Relaxed crystal structures

GeSiO4 (I41md), relaxed in r2SCAN:
{"group": "I4_1md", "cell": {"a": 6.081, "c": 5.544}, "sites": [["Si", "4a", 0, 0, 0], ["Ge", "4a", 0, 0, 0.501], ["O", "8b", 0, 0.1947, 0.2396], ["O", "8b", 0, 0.1919, 0.7625]]}

MgTeO4 (I41md), relaxed in r2SCAN:
{"group": "I4_1md", "cell": {"a": 6.545, "c": 6.187}, "sites": [["Mg", "4a", 0, 0, 0], ["Te", "4a", 0, 0, 0.4721], ["O", "8b", 0, 0.1972, 0.26], ["O", "8b", 0, 0.189, 0.7248]]}
